Relaxed surfaces of CdAlBiTe (R3m)

Miller indices refer to the conventional cell with roughly a = 4.5 Å, c = 22.3 Å. A slab's termination, or an adsorbate's site, needn't be the most stable one. Unless it was free, the lattice is the bulk crystal's, which may come from another functional.

A (11-20) slab (7 Al, 7 Bi, 7 Cd and 7 Te atoms), relaxed in PBEsol:
28
Lattice="7.8342 0 0 2.6114 7.4375 0 0 0 28.0292" pbc="T T F"
Bi 7.96 3.009 6.94
Te 5.241 6.292 7.026
Cd 0.33 0.319 7.783
Al 5.575 3.858 7.911
Al 8.988 3.669 9.394
Cd 6.452 7.3 9.36
Te 9.089 6.33 9.508
Bi 3.758 2.72 9.567
Bi 7.781 2.814 11.733
Te 5.168 6.293 11.713
Al 5.147 3.625 11.775
Cd 10.396 7.403 11.773
Bi 3.83 2.756 14.015
Al 9.068 3.669 14.015
Te 9.078 6.327 14.015
Cd 6.441 7.343 14.015
Bi 7.781 2.814 16.296
Al 5.147 3.625 16.254
Te 5.168 6.293 16.317
Cd 10.396 7.403 16.256
Bi 3.758 2.72 18.462
Te 9.089 6.33 18.521
Al 8.988 3.669 18.636
Cd 6.452 7.3 18.669
Al 5.575 3.858 20.118
Cd 0.33 0.319 20.247
Te 5.241 6.292 21.003
Bi 7.96 3.009 21.089

A (01-18) slab (7 Al, 7 Bi, 7 Cd and 7 Te atoms), relaxed in PBEsol with the first 12 atoms held:
28
Lattice="4.5231 0 0 0 12.8229 0 0 0 28.2492" pbc="T T F"
Te 0 1.619 11.774
Cd 2.262 3.303 11.887
Bi 0 8.143 11.931
Al 2.262 9.709 11.88
Te 2.262 11.251 14.046
Cd 0 0.112 14.159
Bi 2.262 4.952 14.203
Al 0 6.518 14.152
Te 0 8.06 16.318
Al 2.262 3.327 16.424
Cd 2.262 9.744 16.431
Bi 0 1.761 16.475
Te 0 7.875 6.954
Bi 0 1.503 7.209
Cd 2.262 9.229 7.797
Al 2.262 2.753 8.096
Cd 0 6.669 9.461
Al 0 0.082 9.577
Te 2.262 4.909 9.552
Bi 2.262 11.338 9.681
Te 2.262 4.952 18.549
Al 0 0.144 18.719
Bi 2.262 11.417 18.721
Cd 0 6.711 18.834
Cd 2.262 2.795 20.237
Al 2.262 9.304 20.433
Te 0 1.437 21.052
Bi 0 8.056 21.34

A (01-15) slab (5 Al, 5 Bi, 5 Cd and 5 Te atoms), relaxed in PBEsol with the first 8 atoms held:
20
Lattice="4.5231 0 0 2.2615 9.8964 0 0 0 27.9897" pbc="T T F"
Cd 4.523 9.447 11.652
Te 2.262 7.783 11.928
Al 4.523 3.2 13.118
Bi 2.262 1.688 13.527
Cd 2.262 6.863 14.596
Te 4.523 5.199 14.872
Al 2.262 0.616 16.062
Bi 2.262 9 16.471
Bi 2.262 6.515 7.367
Al 4.523 7.839 8.074
Te 2.262 0.447 8.832
Cd 4.523 2.009 9.359
Al 2.262 5.888 10.052
Bi 4.523 4.448 10.678
Te 2.262 2.702 17.685
Cd 4.523 4.498 17.699
Al 2.262 7.827 19.029
Cd 2.262 0.954 19.819
Bi 4.523 6.389 19.755
Te 2.262 9.757 20.915

A (10-14) slab (10 Al, 10 Bi, 10 Cd and 10 Te atoms), relaxed in PBEsol with the first 20 atoms held:
40
Lattice="9.0462 0 0 0 9.0882 0 0 0 30.4934" pbc="T T F"
Bi 0 2.317 12.007
Bi 4.523 2.317 12.007
Te 0 6.703 12.118
Te 4.523 6.703 12.118
Al 0 4.527 13.646
Al 4.523 4.527 13.646
Cd 0 9.078 13.641
Cd 4.523 9.078 13.641
Bi 2.262 4.568 15.213
Bi 6.785 4.568 15.213
Te 2.262 8.954 15.324
Te 6.785 8.954 15.324
Cd 2.262 2.241 16.847
Cd 6.785 2.241 16.847
Al 2.262 6.778 16.852
Al 6.785 6.778 16.852
Bi 0 6.819 18.419
Bi 4.523 6.819 18.419
Te 0 2.117 18.53
Te 4.523 2.117 18.53
Bi 2.595 0.119 8.642
Bi 6.445 0.113 8.644
Te 1.895 4.44 8.864
Cd 4.523 4.393 8.927
Te 7.151 4.437 8.863
Al 9.043 0.252 9.025
Al 2.247 2.239 10.421
Al 6.798 2.236 10.421
Cd 2.233 6.925 10.396
Cd 6.814 6.92 10.396
Cd 0.143 4.564 20.131
Cd 4.378 4.566 20.132
Al 0.052 8.967 20.119
Al 4.468 8.967 20.12
Al 6.779 2.203 20.611
Te 6.784 4.5 21.693
Bi 6.783 8.899 21.714
Bi 2.26 0.367 21.757
Te 2.26 4.019 21.899
Cd 2.26 6.712 21.882
